Relaxed structures: P4/nmm HfSiS(001) on Pm-3m ZrRh3(100)

5 cells of HfSiS(001) on 4 of ZrRh3(100), with [2-10] along [010]; the film is strained by −0.2% and −0.2% in the plane and +0.4% along its normal. The learned potential PET-MAD placed the film on the substrate, for up to three pairs of terminations. DFT then relaxed up to 6 Å on each side of the interface, with the rest of the substrate held and the rest of the film rigid, and the same atoms of each slab alone.

The interface (20 Hf, 36 Rh, 20 S, 20 Si and 12 Zr atoms), relaxed in r2SCAN+rVV10:
108
Lattice="7.8438 0 0 0 7.8438 0 0 0 40.32" pbc="T T F"
Rh 1.961 1.96 7.277
Rh 5.883 1.96 7.277
Rh 1.961 5.882 7.277
Rh 5.883 5.882 7.277
Zr 0.001 3.921 7.351
Zr 3.923 3.921 7.351
Zr 0.001 7.843 7.351
Zr 3.923 7.843 7.351
Rh 1.96 0 9.195
Rh 5.882 0 9.195
Rh -0.001 1.96 9.194
Rh 3.921 1.96 9.194
Rh 1.96 3.921 9.195
Rh 5.882 3.921 9.195
Rh -0.001 5.882 9.194
Rh 3.921 5.882 9.194
Zr 3.92 0.001 11.179
Zr 7.842 0.001 11.179
Rh 1.961 1.961 11.16
Rh 5.883 1.961 11.16
Zr 3.92 3.923 11.179
Zr 7.842 3.923 11.179
Rh 1.961 5.883 11.16
Rh 5.883 5.883 11.16
Rh 1.96 0.003 13.099
Rh 0.003 1.955 13.112
Rh 3.925 1.968 13.109
Rh 1.959 3.921 13.126
Rh 5.882 3.922 13.113
Rh 3.915 5.89 13.111
Rh 7.839 5.875 13.109
Rh 5.881 7.843 13.124
Zr 0.011 0.029 15.049
Rh 1.977 1.954 15.071
Rh 5.866 1.973 15.081
Zr 3.966 3.944 15.054
Zr 7.793 3.897 15.053
Rh 1.941 5.891 15.062
Rh 5.896 5.871 15.085
Zr 3.907 7.818 15.053
Rh 1.952 3.932 16.847
Rh 5.884 0.002 16.941
Rh 3.938 1.923 16.977
Rh 0.06 1.965 16.997
Rh 3.862 5.872 16.993
Rh 7.825 5.931 16.969
Rh 5.879 3.91 17.169
Rh 1.963 7.831 17.153
S 3.467 0.76 18.934
S 6.612 2.325 18.878
S 5.089 5.441 18.892
S 0.379 7.018 18.952
S 1.925 3.88 19.061
Hf 1.148 1.532 19.835
Hf 2.703 6.236 19.831
Hf 5.846 7.806 19.811
Hf 4.281 3.096 19.851
Hf 7.414 4.676 19.854
Si 7.415 0.752 21.979
Si 5.061 1.531 21.982
Si 2.704 2.313 22.001
Si 0.35 3.101 21.995
Si 5.848 3.884 21.987
Si 3.5 4.668 21.995
Si 1.147 5.456 22.001
Si 6.633 6.239 21.984
Si 4.278 7.018 21.977
Si 1.925 7.807 21.988
Hf 3.494 0.747 24.141
Hf 6.631 2.316 24.141
Hf 1.925 3.885 24.141
Hf 5.062 5.453 24.141
Hf 0.356 7.022 24.141
S 1.141 1.531 25.036
S 4.278 3.1 25.036
S 7.416 4.668 25.036
S 2.709 6.237 25.036
S 5.847 7.806 25.036
S 3.494 0.747 26.981
S 6.631 2.316 26.981
S 1.925 3.885 26.981
S 5.062 5.454 26.981
S 0.356 7.022 26.981
Hf 1.14 1.53 27.877
Hf 4.278 3.099 27.877
Hf 7.415 4.668 27.877
Hf 2.709 6.237 27.877
Hf 5.847 7.805 27.877
Si 7.414 0.749 30.006
Si 5.059 1.53 30.005
Si 2.707 2.317 30.006
Si 0.352 3.099 30.005
Si 5.845 3.886 30.006
Si 3.49 4.668 30.005
Si 1.139 5.455 30.006
Si 6.627 6.237 30.005
Si 4.276 7.024 30.006
Si 1.921 7.806 30.005
Hf 3.492 0.748 32.125
Hf 6.629 2.317 32.125
Hf 1.923 3.885 32.125
Hf 5.061 5.454 32.125
Hf 0.354 7.023 32.125
S 1.138 1.532 33.108
S 4.276 3.101 33.108
S 7.413 4.669 33.108
S 2.707 6.238 33.108
S 5.845 7.807 33.108

The strained slab of P4/nmm HfSiS(001) alone (20 Hf, 20 S and 20 Si atoms), relaxed in r2SCAN+rVV10:
60
Lattice="7.8438 0 0 0 7.8438 0 0 0 28" pbc="T T F"
S 3.487 0.741 6.85
S 6.624 2.31 6.85
S 1.918 3.879 6.85
S 5.056 5.448 6.85
S 0.349 7.016 6.85
Hf 1.134 1.526 7.854
Hf 4.271 3.095 7.854
Hf 7.409 4.663 7.854
Hf 2.702 6.232 7.854
Hf 5.84 7.801 7.854
Si 7.409 0.741 9.98
Si 5.056 1.526 9.98
Si 2.702 2.31 9.98
Si 0.349 3.094 9.98
Si 5.84 3.878 9.98
Si 3.487 4.663 9.98
Si 1.134 5.447 9.98
Si 6.624 6.232 9.98
Si 4.271 7.016 9.98
Si 1.918 7.801 9.98
Hf 3.487 0.741 12.13
Hf 6.625 2.31 12.13
Hf 1.918 3.878 12.13
Hf 5.056 5.447 12.13
Hf 0.349 7.016 12.13
S 1.134 1.525 13.025
S 4.272 3.093 13.025
S 7.409 4.662 13.025
S 2.703 6.231 13.025
S 5.84 7.8 13.025
S 3.487 0.741 14.97
S 6.625 2.31 14.97
S 1.918 3.878 14.97
S 5.056 5.447 14.97
S 0.349 7.016 14.97
Hf 1.134 1.524 15.866
Hf 4.271 3.093 15.866
Hf 7.409 4.662 15.866
Hf 2.702 6.231 15.866
Hf 5.84 7.799 15.866
Si 7.407 0.742 17.995
Si 5.052 1.524 17.994
Si 2.701 2.311 17.995
Si 0.346 3.093 17.994
Si 5.838 3.88 17.995
Si 3.483 4.662 17.994
Si 1.132 5.449 17.995
Si 6.621 6.231 17.994
Si 4.269 7.017 17.995
Si 1.915 7.799 17.994
Hf 3.485 0.742 20.114
Hf 6.623 2.311 20.114
Hf 1.917 3.879 20.114
Hf 5.054 5.448 20.114
Hf 0.348 7.017 20.114
S 1.132 1.526 21.097
S 4.269 3.094 21.097
S 7.407 4.663 21.097
S 2.7 6.232 21.097
S 5.838 7.801 21.097

The interface (20 Hf, 36 Rh, 20 S, 20 Si and 12 Zr atoms), relaxed in r2SCAN+rVV10:
108
Lattice="7.8438 0 0 0 7.8438 0 0 0 40.32" pbc="T T F"
Rh 0.002 1.96 7.2
Rh 3.924 1.96 7.2
Rh 1.963 3.916 7.2
Rh 5.885 3.916 7.2
Rh 0.002 5.882 7.2
Rh 3.924 5.882 7.2
Rh 1.963 7.838 7.2
Rh 5.885 7.838 7.2
Zr 0.001 0.001 9.047
Zr 3.923 0.001 9.047
Rh 1.961 1.96 9.021
Rh 5.883 1.96 9.021
Zr 0.001 3.923 9.047
Zr 3.923 3.923 9.047
Rh 1.961 5.881 9.021
Rh 5.883 5.881 9.021
Rh 0.001 1.96 10.991
Rh 3.922 1.96 10.991
Rh 1.961 3.919 10.992
Rh 5.883 3.919 10.992
Rh 0.001 5.881 10.991
Rh 3.922 5.881 10.991
Rh 1.961 7.841 10.992
Rh 5.883 7.841 10.992
Rh 1.956 1.96 12.931
Rh 5.883 1.953 12.931
Zr 0 3.92 12.935
Rh 1.962 5.886 12.931
Rh 5.889 5.88 12.931
Zr 3.922 7.842 12.935
Zr 3.923 3.92 12.964
Zr 0.001 7.842 12.964
Rh 1.977 0.001 14.924
Rh 3.913 1.937 14.919
Rh 7.843 1.975 14.924
Rh 1.939 3.93 14.919
Rh 5.907 3.911 14.92
Rh 0.003 5.866 14.924
Rh 3.933 5.904 14.92
Rh 5.869 7.84 14.923
Zr 3.921 3.92 16.711
Zr 7.843 7.842 16.683
Zr 0.003 3.921 16.794
Zr 3.925 7.843 16.794
Rh 1.984 1.964 16.894
Rh 5.879 1.984 16.894
Rh 1.968 5.861 16.895
Rh 5.861 5.875 16.895
S 5.562 0.832 18.911
S 0.837 2.291 18.912
S 7.019 5.558 18.91
S 2.295 7.014 18.911
S 3.928 3.924 19.199
Hf 3.126 1.569 19.903
Hf 6.283 3.122 19.903
Hf 1.573 4.726 19.903
Hf 4.731 6.279 19.903
Hf 0.007 0.002 20.012
Si 3.929 0.002 22.042
Si 0.006 3.924 22.042
Si 1.585 0.79 22.067
Si 7.062 1.58 22.067
Si 4.716 2.35 22.063
Si 2.355 3.136 22.063
Si 5.502 4.712 22.063
Si 3.141 5.498 22.063
Si 0.795 6.268 22.067
Si 6.272 7.058 22.067
Hf 5.497 0.786 24.213
Hf 0.791 2.355 24.213
Hf 3.929 3.924 24.213
Hf 7.066 5.493 24.213
Hf 2.36 7.061 24.213
S 0.007 0.002 25.108
S 3.144 1.57 25.108
S 6.282 3.139 25.108
S 1.576 4.708 25.108
S 4.713 6.277 25.108
S 5.497 0.787 27.053
S 0.791 2.355 27.053
S 3.929 3.924 27.053
S 7.066 5.493 27.053
S 2.36 7.062 27.053
Hf 0.006 0.001 27.949
Hf 3.144 1.57 27.949
Hf 6.282 3.139 27.949
Hf 1.575 4.707 27.949
Hf 4.713 6.276 27.949
Si 3.925 0.001 30.077
Si 1.573 0.788 30.078
Si 7.062 1.57 30.077
Si 4.711 2.357 30.078
Si 2.356 3.139 30.077
Si 0.005 3.925 30.078
Si 5.494 4.707 30.077
Si 3.142 5.494 30.078
Si 0.787 6.276 30.077
Si 6.28 7.063 30.078
Hf 5.496 0.787 32.197
Hf 0.789 2.356 32.197
Hf 3.927 3.925 32.197
Hf 7.064 5.494 32.197
Hf 2.358 7.062 32.197
S 0.004 0.002 33.18
S 3.142 1.571 33.18
S 6.279 3.14 33.18
S 1.573 4.709 33.18
S 4.711 6.277 33.18
